Relaxed surfaces of YRh2Ge2 (I4/mmm)

Miller indices refer to the conventional cell with roughly a = 4.1 Å, c = 10.2 Å. A slab's termination, or an adsorbate's site, needn't be the most stable one. Unless it was free, the lattice is the bulk crystal's, which may come from another functional.

A (103) slab with CO added as an adsorbate (CGe16ORh16Y8), relaxed in RPBE with the first 20 atoms held:
42
Lattice="8.3313 0 0 -2.0828 8.1457 0 0 0 24.6536" pbc="T T F"
Ge 0 7.41 6.734
Ge 4.166 7.41 6.734
Rh 2.083 1.744 6.794
Rh 6.248 1.744 6.794
Ge 0 2.864 6.999
Ge 4.166 2.864 6.999
Y 2.083 5.186 7.329
Y 6.248 5.186 7.329
Rh 0 0.098 7.776
Rh 4.166 0.098 7.776
Rh 0 6.65 9.161
Rh 4.166 6.65 9.161
Ge 0 4.167 9.355
Ge 4.166 4.167 9.355
Y 2.083 1.786 9.603
Y 6.248 1.786 9.603
Ge 2.083 7.481 10.121
Ge 6.248 7.481 10.121
Rh 2.083 5.013 10.421
Rh 6.248 5.013 10.421
Rh -0.001 3.426 11.725
Rh 4.168 3.449 11.746
Ge 4.153 0.976 12.047
Ge 0.012 0.963 12.055
Y 0.004 6.679 12.461
Y 4.16 6.695 12.534
Ge 2.064 4.298 12.782
Ge 6.269 4.294 12.787
Rh 2.081 1.825 13.043
Rh 6.249 1.812 13.012
Rh 0.04 0.172 14.389
Rh 4.122 0.177 14.377
Y 0.014 3.266 14.835
Y 4.153 3.305 14.849
Ge 2.016 5.738 15.023
Ge 6.31 5.723 15.035
Rh 4.165 6.677 15.329
Ge 6.24 1.005 15.396
Ge 2.087 1.075 15.5
Rh -0.004 6.737 15.815
C -0.001 6.381 17.661
O -0.007 6.155 18.804

A (103) slab with CO added as an adsorbate (CGe16ORh16Y8), relaxed in RPBE with the first 20 atoms held:
42
Lattice="8.3313 0 0 -2.0828 8.1457 0 0 0 24.6536" pbc="T T F"
Ge 0 7.41 6.734
Ge 4.166 7.41 6.734
Rh 2.083 1.744 6.794
Rh 6.248 1.744 6.794
Ge 0 2.864 6.999
Ge 4.166 2.864 6.999
Y 2.083 5.186 7.329
Y 6.248 5.186 7.329
Rh 0 0.098 7.776
Rh 4.166 0.098 7.776
Rh 0 6.65 9.161
Rh 4.166 6.65 9.161
Ge 0 4.167 9.355
Ge 4.166 4.167 9.355
Y 2.083 1.786 9.603
Y 6.248 1.786 9.603
Ge 2.083 7.481 10.121
Ge 6.248 7.481 10.121
Rh 2.083 5.013 10.421
Rh 6.248 5.013 10.421
Rh -0.002 3.421 11.73
Rh 4.168 3.463 11.759
Ge 0.013 0.962 12.059
Ge 4.151 0.987 12.058
Y 0.004 6.688 12.443
Y 4.161 6.715 12.507
Ge 2.051 4.289 12.777
Ge 6.281 4.286 12.783
Rh 6.253 1.814 13.025
Rh 2.077 1.833 13.065
Rh 0.044 0.211 14.408
Rh 4.121 0.203 14.398
Y 4.152 3.298 14.843
Ge 2.061 5.811 14.862
Ge 6.269 5.816 14.858
Y 0.016 3.27 14.989
Ge 6.237 1.039 15.43
Rh 4.165 6.719 15.384
Ge 2.092 1.075 15.521
Rh -0.001 6.641 15.751
C -0.008 5.33 17.07
O -0.012 4.189 17.444
